Relaxed structures: amorphous Sn79Ga13In8 oxide

A learned potential made each cell by melting and quenching, and DFT then relaxed it at 0 K.

A cell of the glass, with its volume free (Ga5In3O66Sn27), relaxed in r2SCAN+rVV10:
101
Lattice="10.7703 0 0 0 10.7703 0 0 0 10.7703" pbc="T T T"
O 7.691 0.988 0.127
O 9.001 3.061 0.282
O 5.977 3.515 0.529
O 4.97 0.644 0.558
Sn 9.611 4.993 0.574
O 8.303 7.667 0.616
O 0.603 3.899 0.804
Sn 1.382 7.523 0.775
O 5.778 8.991 0.82
O 10.646 0.926 1.012
Sn 3.983 9.787 1.329
Sn 6.488 7.184 1.414
O 10.448 6.568 1.455
O 3.307 2.891 1.692
O 7.917 5.144 1.714
O 8.898 9.989 1.652
O 2.185 5.868 1.813
O 2.562 0.345 1.886
Sn 8.808 1.521 1.86
O 3.019 8.15 1.903
O 5.104 5.82 1.969
Ga 6.068 4.214 2.31
O 0.488 8.82 2.282
Sn 1.798 4.047 2.503
Sn 9.335 8.122 2.517
Sn 0.88 10.712 2.837
O 7.392 1.094 3.146
O 9.368 3.361 3.056
O 7.503 7.414 3.087
Sn 3.726 1.591 3.232
Sn 3.499 6.619 3.175
O 4.674 10.593 3.176
O 1.398 2.167 3.295
O 5.312 2.938 3.458
Ga 8.639 5.07 3.494
O 10.027 0.821 3.647
O 5.05 7.745 3.715
O 3.359 4.729 3.844
O 9.756 6.474 4.027
O 6.862 4.919 4.054
O 9.039 9.192 4.274
O 0.72 4.439 4.363
Sn 10.581 2.621 4.537
O 1.873 10.291 4.542
Ga 6.479 6.694 4.61
O 2.068 7.132 4.564
Sn 8.255 0.327 4.754
In 5.402 9.539 4.763
O 3.414 2.23 5.092
Sn 4.673 3.96 5.233
Ga 0.51 6.153 5.218
O 8.879 2.175 5.63
O 6.89 8.231 5.587
O 6.4 0.301 5.711
O 5.113 5.958 5.729
Sn 2.041 8.788 5.807
O 0.167 7.949 6.084
Sn 8.867 8.215 6.1
O 0.552 1.802 6.289
O 8.396 6.091 6.278
O 4.059 8.98 6.261
O 5.817 3.06 6.518
O 9.106 10.348 6.477
O 3.106 4.241 6.711
Sn 2.335 2.426 6.853
O 0.332 5.455 7.078
Sn 4.7 7.286 7.199
O 2.532 7.131 7.309
O 3.605 1.004 7.377
Sn 5.712 1.284 7.373
Sn 9.528 1.321 7.402
Sn 9.178 4.992 7.715
O 1.688 9.673 7.679
O 7.612 1.307 8.142
O 6.372 7.806 8.065
O 9.289 7.96 8.072
O 9.487 3.136 8.384
Sn 2.352 5.204 8.39
In 0.622 7.874 8.356
O 1.483 3.316 8.531
O 4.304 5.902 8.527
O 7.226 4.407 8.736
Sn 3.181 10.406 8.842
O 5.271 10.488 8.772
O 10.343 0.689 9.142
O 5.481 2.451 9.146
Sn 7.814 7.537 9.393
O 9.277 5.854 9.552
O 7.893 9.575 9.607
Sn 7.577 2.636 9.664
Sn 5.463 4.788 9.654
O 1.433 6.447 9.744
O 2.558 1.253 9.939
O 3.559 4.166 10.03
In 0.659 2.254 10.199
O 0.236 8.767 10.286
O 3.08 9.139 10.346
O 6.338 6.422 10.352
Ga 6.373 10.41 10.372
Sn 9.589 10.162 10.55
Sn 4.115 2.343 10.696

A cell of the glass, with its volume free (Ga4In2O65Sn28), relaxed in r2SCAN+rVV10:
99
Lattice="10.6206 0 0 0 10.6206 0 0 0 10.6206" pbc="T T T"
O 8.099 2.198 0.028
O 9.279 7.418 0.055
O 0.94 4.693 0.306
Ga 7.501 0.242 0.443
O 6.426 6.413 0.477
O 7.053 8.989 0.614
O 0.464 1.963 0.7
Sn 10.578 8.882 0.667
O 9.453 10.611 1
Sn 7.933 3.794 1.325
Sn 5.022 1.988 1.415
O 5.922 3.819 1.394
Sn 4.55 5.593 1.389
O 3.219 3.832 1.508
In 3.543 9.564 1.523
Sn 7.87 7.301 1.579
O 4.688 7.819 1.696
O 3.253 0.988 1.824
O 2.496 6.308 1.798
O 1.522 9.051 2.024
Ga 1.541 4.68 2.126
O 6.689 1.02 2.169
O 9.653 8.068 2.419
Sn 10.344 1.323 2.487
O 8.226 5.419 2.54
O 8.806 2.592 2.751
O 1.026 2.981 2.896
Sn 1.468 7.436 3.223
O 5.223 5.742 3.271
O 0.61 5.663 3.438
O 7.174 8.057 3.376
O 4.692 2.381 3.508
Sn 2.706 2.053 3.584
O 4.366 9.656 3.599
O 9.013 0.087 3.667
Sn 5.168 7.763 3.673
O 1.146 0.609 3.767
Sn 7.46 1.498 4.031
O 3.189 7.236 4.226
Sn 8.914 8.751 4.237
O 6.929 3.452 4.498
O 2.795 3.951 4.46
O 0.372 8.635 4.638
In 4.93 4.219 4.706
Sn 8.226 5.03 4.796
O 9.924 3.963 4.854
Ga 1.136 4.663 5.022
O 6.401 0.267 5.143
O 9.267 6.825 5.139
O 3.002 1.101 5.45
O 6.663 6.02 5.496
Sn 4.549 10.296 5.521
Sn 1.197 10.196 5.574
O 5.196 8.14 5.756
O 8.515 1.361 5.929
O 1.381 6.325 5.943
O 8.15 9.009 6.133
O 2.869 9.207 6.079
Sn 3.268 7.151 6.227
O 4.144 5.335 6.42
Sn 9.81 2.766 6.504
O 1.08 3.578 6.577
O 0.533 1.065 6.653
Sn 10.411 7.186 6.83
O 8.344 4.194 6.946
Sn 6.872 7.428 6.927
Sn 7.475 0.013 7.279
Sn 2.267 2.117 7.252
O 0.598 8.969 7.33
O 4.167 2.752 7.449
O 5.322 10.439 7.362
O 8.64 6.867 7.798
O 6.732 1.756 8.02
O 2.99 0.359 8.183
O 2.836 7.37 8.154
O 5.631 6.608 8.314
Sn 4.535 4.828 8.351
O 6.822 8.818 8.422
O 9.541 2.582 8.473
O 0.277 6.043 8.501
Sn 4.869 1.247 8.738
Sn 7.715 3.348 8.745
Sn 2.207 9.221 8.801
O 2.628 4.367 8.861
O 1.277 2.093 8.989
O 8.605 0.003 9.067
O 5.936 3.918 9.299
Ga 9.277 6.132 9.377
Sn 10.149 1.139 9.706
Sn 1.939 6.067 9.714
Sn 5.684 8.009 9.939
O 0.796 10.183 9.938
O 3.947 9.146 10.046
O 3.935 2.28 10.231
O 8.513 4.687 10.159
O 3.987 6.046 10.153
O 1.401 7.872 10.244
O 5.735 0.643 10.488
Sn 2.106 3.015 10.504

A cell of the glass, with its volume free (Ga5In3O66Sn27), relaxed in r2SCAN+rVV10:
101
Lattice="10.9439 0 0 0 10.9439 0 0 0 10.9439" pbc="T T T"
Ga 5.193 1.745 0.022
O 4.875 6.123 0.065
O 1.521 2.39 0.158
O 6.479 3.108 0.158
O 8.77 9.841 0.346
O 2.164 7.419 0.404
O 6.216 8.889 0.496
O 9.643 2.043 0.743
O 0.514 10.627 0.65
O 10.506 7.606 0.862
O 2.975 9.943 0.946
Sn 0.157 3.515 1.135
Ga 1.23 8.968 1.13
Sn 6.317 6.921 1.247
O 1.15 5.269 1.437
In 2.234 0.928 1.586
O 4.371 1.428 1.627
Sn 3.084 6.095 1.633
O 7.169 0.853 1.788
O 3.945 4.34 1.855
Sn 7.491 9.765 1.966
Sn 8.274 2.549 2.129
O 9.454 4.199 2.224
O 4.56 7.492 2.213
O 7.933 7.766 2.172
In 9.404 6.291 2.34
O 6.742 5.364 2.385
O 0.955 2.341 2.636
Sn 3.785 9.324 2.66
O 1.628 8.697 2.93
O 5.643 10.097 2.943
Sn 5.556 1.132 3.272
O 6.694 2.875 3.277
Sn 5.308 4.296 3.262
O 8.9 9.881 3.297
O 2.838 0.069 3.528
O 2.9 6.363 3.642
O 9.376 1.825 3.743
O 4.34 2.557 4.113
O 10.369 5.845 4.243
O 6.311 7.788 4.258
Sn 0.36 2.383 4.522
O 3.685 8.894 4.694
Sn 1.712 9.709 4.744
Sn 8.924 0.128 4.8
O 1.767 4.012 4.8
Sn 1.4 6.067 4.874
O 0.078 0.007 4.953
O 6.848 0.783 4.958
O 5.018 5.179 5.016
Sn 4.543 7.147 5.045
O 0.768 8.03 5.48
O 7.678 5.338 5.683
Sn 7.557 7.619 5.74
O 1.751 1.601 5.772
Sn 3.303 2.854 5.801
O 10.089 3.205 5.93
O 8.32 9.467 6.046
Sn 9.638 5.138 6.112
O 2.995 6.519 6.217
O 4.309 0.878 6.625
O 5.208 3.222 6.62
O 9.349 0.806 6.724
O 9.252 7.096 6.684
Sn 6.223 1.442 6.757
O 0.585 5.743 6.787
O 5.906 7.072 6.774
O 2.13 9.917 6.786
Sn 6.109 5.003 6.975
In 0.705 0.446 7.293
Sn 0.125 7.753 7.419
O 2.569 3.669 7.48
O 7.456 2.719 7.587
Sn 9.377 2.507 7.925
Sn 8.654 10.211 7.942
O 6.711 10.769 7.883
Sn 2.622 5.676 7.967
O 10.585 9.605 8.048
Sn 3.627 10.547 7.998
O 9.437 4.517 8.064
O 4.555 5.321 8.342
O 0.313 2.223 8.42
O 4.501 8.885 8.517
O 1.604 7.283 8.725
O 2.306 0.769 8.838
O 6.992 5.061 8.875
O 7.842 8.719 9.074
O 9.14 0.775 9.274
Sn 2.146 2.77 9.261
O 10.006 7.04 9.269
Ga 8.762 5.433 9.539
Sn 6.041 9.545 9.552
O 1.949 4.844 9.696
O 5.052 0.3 9.835
O 4.119 2.922 9.893
Sn 5.407 4.495 10.037
Sn 0.672 6.288 10.491
O 10.228 4.742 10.613
Ga 9 8.094 10.593
Ga 9.894 0.358 10.939
O 7.995 6.507 10.926

A cell of the glass, with its volume free (Ga3In3O65Sn28), relaxed in r2SCAN+rVV10:
99
Lattice="10.6663 0 0 0 10.6663 0 0 0 10.6663" pbc="T T T"
O 0.009 7.983 0.168
O 7.232 5.958 0.513
O 8.047 8.93 0.526
O 2.499 1.335 0.604
Sn 7.032 3.927 0.734
Sn 1.813 3.308 0.772
O 3.899 3.503 0.762
O 10.48 10.614 0.812
O 2.862 6.618 0.9
Sn 9.644 1.875 0.976
Sn 4.565 1.572 1.315
O 0.554 5.554 1.47
O 5.327 7.811 1.496
O 6.466 2.175 1.74
O 8.797 3.705 1.743
In 1.82 10.386 2.021
O 0.582 2.433 2.149
O 8.877 6.97 2.067
O 3.943 10.496 2.085
O 5.822 4.859 2.208
Sn 8.981 9.602 2.184
Sn 6.807 6.604 2.467
O 8.873 0.909 2.638
O 2.337 4.243 2.663
Sn 9.718 5.194 2.839
Sn 2.114 6.454 2.761
O 2.673 8.41 2.941
O 0.199 9.307 2.913
O 6.633 10.079 2.926
Sn 4.635 8.961 3.037
O 4.22 2.185 3.213
Ga 7.183 1.33 3.318
Sn 4.31 4.116 3.305
Ga 1.401 2.777 3.844
O 1.88 0.892 3.931
O 3.719 6.065 3.909
O 7.989 5.511 3.954
O 0.454 6.562 3.953
O 5.989 7.632 4.011
O 8.676 8.728 4.043
O 10.536 4.01 4.29
O 7.031 2.748 4.555
Sn 10.652 8.556 4.722
Sn 6.904 9.223 4.905
O 4.655 9.822 4.901
O 5.209 4.378 5.06
O 7.308 0.447 5.188
O 2.326 3.757 5.186
Sn 2.917 0.106 5.531
Sn 7.337 4.516 5.632
O 1.789 9.049 5.561
Sn 0.341 5.297 5.857
Sn 4.124 5.811 5.956
O 4.081 1.678 6.127
O 10.024 7.188 6.099
Sn 6.073 1.645 6.157
O 9.869 9.913 6.16
O 2.064 6.364 6.271
O 1.422 1.341 6.493
O 6.279 5.968 6.589
O 9.147 4.751 6.699
O 7.257 8.576 6.759
O 4.314 7.582 6.887
Sn 2.598 2.958 6.999
O 6.633 3.301 7.087
Sn 2.337 8.144 7.342
Sn 10.484 0.621 7.491
O 0.911 4.104 7.45
O 3.839 4.498 7.498
Sn 9.204 8.401 7.484
O 3.175 10.035 7.59
O 9.375 2.19 7.792
O 6.528 0.669 7.911
Sn 6.091 7.297 8.013
O 0.492 8.452 8.233
Sn 9.963 3.98 8.639
O 3.226 2.342 8.806
In 7.39 2.354 8.768
O 8.055 7.324 8.784
O 9.184 10.006 8.783
O 1.037 0.367 9.066
O 2.671 7.18 9.065
O 5.559 8.727 9.319
Sn 3.113 0.378 9.415
Sn 4.153 4.29 9.489
O 10.193 5.843 9.47
O 5.049 6.156 9.514
O 8.278 4.007 9.675
In 6.944 10.264 9.793
O 5.853 3.342 9.892
O 2.141 4.62 9.91
Ga 0.14 9.604 9.878
O 5.01 0.572 10.275
O 0.112 2.923 10.281
Sn 1.263 6.426 10.283
O 8.091 1.285 10.477
Sn 4.13 7.808 10.482
O 2.743 9.364 10.549
Sn 8.829 7.033 10.621

A cell of the glass, with its volume free (Ga5In3O66Sn27), relaxed in r2SCAN+rVV10:
101
Lattice="10.9178 0 0 0 10.9178 0 0 0 10.9178" pbc="T T T"
O 8.318 8.315 0.023
Sn 7.214 10.515 0.01
O 0.741 10.677 0.037
Sn 4.32 5.054 0.164
Sn 6.558 7.286 0.179
O 5.708 1.073 0.505
O 10.651 5.866 0.531
O 9.269 3.052 0.938
Ga 0.039 3.981 0.918
Sn 7.288 4.018 0.85
O 2.512 4.863 0.98
O 6.072 9.137 1.008
Sn 2.126 0.742 1.076
O 7.777 5.904 1.241
O 5.32 3.736 1.267
O 4.894 6.661 1.279
Sn 9.353 7.245 1.399
Sn 1.394 6.625 1.493
O 1.012 2.437 1.563
O 7.98 0.013 1.812
O 0.125 8.24 1.802
O 3.444 1.97 2.063
Sn 9.011 1.635 2.424
Sn 5.398 1.955 2.426
O 7.294 2.694 2.472
O 0.735 4.771 2.626
Sn 2.393 3.562 2.718
O 2.336 10.396 2.747
O 7.905 7.978 2.801
Sn 6.704 9.594 2.952
O 10.481 0.508 3.126
O 9.589 6.088 3.142
O 2.448 7.305 3.052
O 5.315 0.117 3.184
Sn 4.368 6.772 3.33
O 3.855 4.762 3.446
In 0.53 9.555 3.488
O 5.019 8.629 3.676
O 9.754 2.975 3.785
O 6.217 5.915 4.031
Ga 3.782 10.135 3.987
Ga 10.488 4.801 4.184
O 5.244 2.703 4.311
Sn 8.104 6.634 4.313
O 7.926 10.261 4.334
O 1.748 2.653 4.411
O 0.17 8.017 4.747
Sn 10.886 1.586 4.874
O 1.149 5.335 5.163
Sn 5.185 4.67 5.254
O 8.881 4.994 5.319
O 3.755 0.57 5.367
O 3.809 6.479 5.368
Sn 1.869 7.272 5.383
O 0.767 10.809 5.392
O 2.847 9.114 5.46
O 9.046 1.244 5.833
O 8.33 7.786 5.851
Sn 5.117 1.8 6.24
Sn 8.654 3.198 6.19
O 10.763 3.187 6.154
Sn 1.886 3.729 6.161
O 6.604 3.353 6.261
O 3.9 3.639 6.343
Sn 7.967 10.302 6.258
Sn 2.329 10.767 6.652
O 6.566 0.618 6.803
O 6.327 8.864 6.821
O 6.082 5.665 7.047
O 2.066 1.88 7.148
O 1.046 7.229 7.326
Sn 7.282 7.17 7.487
O 9.344 9.637 7.584
Ga 10.274 7.888 7.927
O 1.592 4.39 8.039
O 3.946 10.861 7.955
O 8.497 3.593 8.11
Sn 5 9.166 8.243
O 1.301 10.341 8.292
O 5.068 2.351 8.351
O 8.95 6.709 8.369
In 6.307 4.041 8.46
O 10.587 1.437 8.568
O 3.274 8.275 8.6
In 2.325 6.301 8.731
Sn 1.369 2.554 8.906
Ga 10.357 10.508 9.056
O 3.911 5.107 9.204
O 6.116 7.713 9.176
O 6.03 10.491 9.347
O 10.821 8.681 9.538
Sn 9.176 2.434 9.614
Sn 4.521 0.984 9.727
Sn 1.893 9.252 9.921
O 8.824 0.402 10.021
O 10.912 3.502 10.027
O 2.77 2.012 10.224
O 7.294 2.845 10.171
O 6.299 5.277 10.273
O 2.149 7.345 10.687
O 3.39 10.431 10.78
